Relaxed surfaces of Ba3MgTa2O9 (P-3m1)

Miller indices refer to the conventional cell with roughly a = 5.8 Å, c = 7.1 Å. A slab's termination, or an adsorbate's site, needn't be the most stable one. Unless it was free, the lattice is the bulk crystal's, which may come from another functional.

A (01-12) slab (12 Ba, 4 Mg, 36 O and 8 Ta atoms), relaxed in r2SCAN:
60
Lattice="5.7806 0 0 0 12.2758 0 0 0 27.3861" pbc="T T F"
O 2.938 1.862 7.521
O 2.939 6.598 8.505
Ba 0.048 6.755 8.491
Ta 2.938 0.405 8.613
O 1.417 11.635 8.823
O 4.46 11.636 8.827
Ba 2.939 3.969 9.268
O 0.048 4.291 9.357
Mg 0.048 10.262 9.488
O 1.484 8.74 9.793
O 4.393 8.741 9.794
Ta 2.938 7.519 10.138
O 2.937 1.305 10.261
Ba 0.048 1.335 10.41
O 1.499 6.16 10.841
O 4.381 6.161 10.841
Ta 0.049 4.701 11.278
Ba 2.939 10.805 11.33
O 0.05 10.896 11.388
O 1.456 3.419 11.661
O 4.422 3.419 11.661
Ba 0.049 8.114 12.236
O 2.939 8.223 12.236
Mg 2.939 2.045 12.296
O 1.444 0.61 12.749
O 4.434 0.609 12.748
O 0.05 5.393 13.142
Ba 2.939 5.392 13.176
Ta 0.049 11.631 13.197
O 1.494 10.208 13.694
O 4.385 10.207 13.693
Ba 0.049 2.748 14.21
O 2.94 2.747 14.244
Ta 2.939 8.785 14.189
O 1.544 7.531 14.638
O 4.334 7.53 14.637
Ba 2.939 0.026 15.15
Mg 0.048 6.095 15.09
O 0.048 12.193 15.15
O 1.531 4.721 15.725
O 4.347 4.721 15.725
O 2.941 9.52 15.998
Ta 2.939 3.439 16.109
Ba 0.049 9.611 16.056
O 1.491 1.979 16.545
O 4.389 1.98 16.545
Ba 2.938 6.804 16.976
O 0.046 6.835 17.125
Ta 0.048 0.621 17.248
O 1.503 11.675 17.592
O 4.374 11.676 17.593
Mg 2.938 10.154 17.898
O 2.938 3.848 18.029
Ba 0.049 4.17 18.118
O 1.569 8.779 18.559
O 4.307 8.781 18.563
Ta 0.047 7.735 18.773
Ba 2.938 1.385 18.895
O 0.049 1.542 18.881
O 0.048 6.278 19.865

A (01-12) slab (12 Ba, 4 Mg, 36 O and 8 Ta atoms), relaxed in r2SCAN with the first 25 atoms held:
60
Lattice="5.7806 0 0 0 12.2758 0 0 0 27.8516" pbc="T T F"
O 0 4.083 11.779
Ba 2.89 4.083 11.779
Mg 0 10.221 11.779
O 1.491 8.799 12.296
O 4.29 8.799 12.296
O 2.89 1.345 12.665
Ta 2.89 7.533 12.685
Ba 0 1.34 12.762
O 1.445 6.125 13.227
O 4.335 6.125 13.227
Ba 2.89 10.909 13.693
Ta 0 4.717 13.77
O 0 10.905 13.79
O 1.4 3.45 14.159
O 4.381 3.45 14.159
Mg 2.89 2.028 14.676
Ba 0 8.166 14.676
O 2.89 8.166 14.676
O 1.4 0.606 15.193
O 4.381 0.606 15.193
O 0 5.428 15.561
Ta 0 11.616 15.581
Ba 2.89 5.423 15.658
O 1.445 10.208 16.124
O 4.335 10.208 16.124
Ba 2.89 2.52 8.027
O 0 2.468 8.074
O 2.89 0.136 8.89
Ba 0 12.044 9.02
O 1.409 4.666 9.245
O 4.371 4.666 9.245
Mg 2.89 5.801 9.213
Ta 0 3.395 9.727
O 0 9.511 9.771
Ba 2.89 9.653 9.977
O 1.468 2.099 10.337
O 4.313 2.099 10.337
O 2.89 6.945 10.71
Ba 0 6.999 10.846
Ta 2.89 0.656 10.877
O 1.485 11.656 11.211
O 4.296 11.656 11.211
O 2.89 2.725 16.606
Ba 0 2.775 16.676
Ta 2.89 8.743 16.829
O 1.43 7.532 17.032
O 4.351 7.532 17.032
O 0 0.081 17.544
Mg 0 6.041 17.484
Ba 2.89 12.164 17.8
O 1.511 4.713 17.98
O 4.27 4.713 17.98
Ta 2.89 3.418 18.334
O 2.89 9.521 18.479
Ba 0 9.647 18.852
O 1.457 2.164 19.003
O 4.324 2.164 19.003
Ta 0 0.696 19.38
O 1.312 11.797 19.879
O 4.469 11.797 19.879

A (11-20) slab (12 Ba, 4 Mg, 36 O and 8 Ta atoms), relaxed in r2SCAN:
60
Lattice="7.1026 0 0 0 10.0123 0 0 0 27.3613" pbc="T T F"
O 2.258 9.159 7.992
O 4.744 0.948 8.08
O 6.949 7.393 8.295
Ba 4.719 8.426 8.939
Ta 1.288 8.215 9.208
Ba 2.35 1.411 9.299
O 4.911 3.448 9.284
O 2.415 6.611 9.284
O 7.037 0.131 9.426
Ba 0.011 5.088 9.406
Ta 5.717 1.616 9.471
Mg 3.618 4.994 9.653
O 0.061 2.588 10.636
O 2.308 4.101 10.748
O 2.299 9.125 10.743
O 4.883 5.944 10.756
O 4.686 0.968 10.854
O 0.122 7.467 10.984
O 2.274 1.698 12.217
Ta 1.233 3.316 12.192
O 0.003 4.981 12.219
Ba 2.401 6.739 12.247
Ta 5.881 6.724 12.225
Ba 0.045 9.969 12.217
Mg 3.509 9.983 12.248
Ba 4.716 3.362 12.32
O 4.824 8.32 12.255
O 7.07 2.48 13.562
O 2.314 4.128 13.575
O 4.78 5.858 13.592
O 4.78 0.851 13.77
O 7.07 7.486 13.799
O 2.314 9.134 13.787
Ba 4.716 8.368 15.041
Ba 2.401 1.733 15.115
Ta 5.881 1.718 15.136
O 4.824 3.314 15.107
Ba 0.045 4.963 15.144
Mg 3.509 4.977 15.113
O 2.274 6.705 15.144
O 0.003 9.987 15.142
Ta 1.233 8.322 15.17
O 0.122 2.461 16.377
O 4.686 5.974 16.507
O 4.883 0.938 16.605
O 2.299 4.119 16.618
O 2.308 9.108 16.614
O 0.061 7.595 16.725
Mg 3.618 10 17.708
O 7.037 5.137 17.935
Ta 5.717 6.622 17.89
Ba 0.011 0.081 17.956
O 2.415 1.604 18.077
Ba 2.35 6.417 18.062
O 4.911 8.454 18.077
Ta 1.288 3.209 18.154
Ba 4.719 3.42 18.422
O 6.949 2.387 19.066
O 4.744 5.954 19.281
O 2.258 4.153 19.37
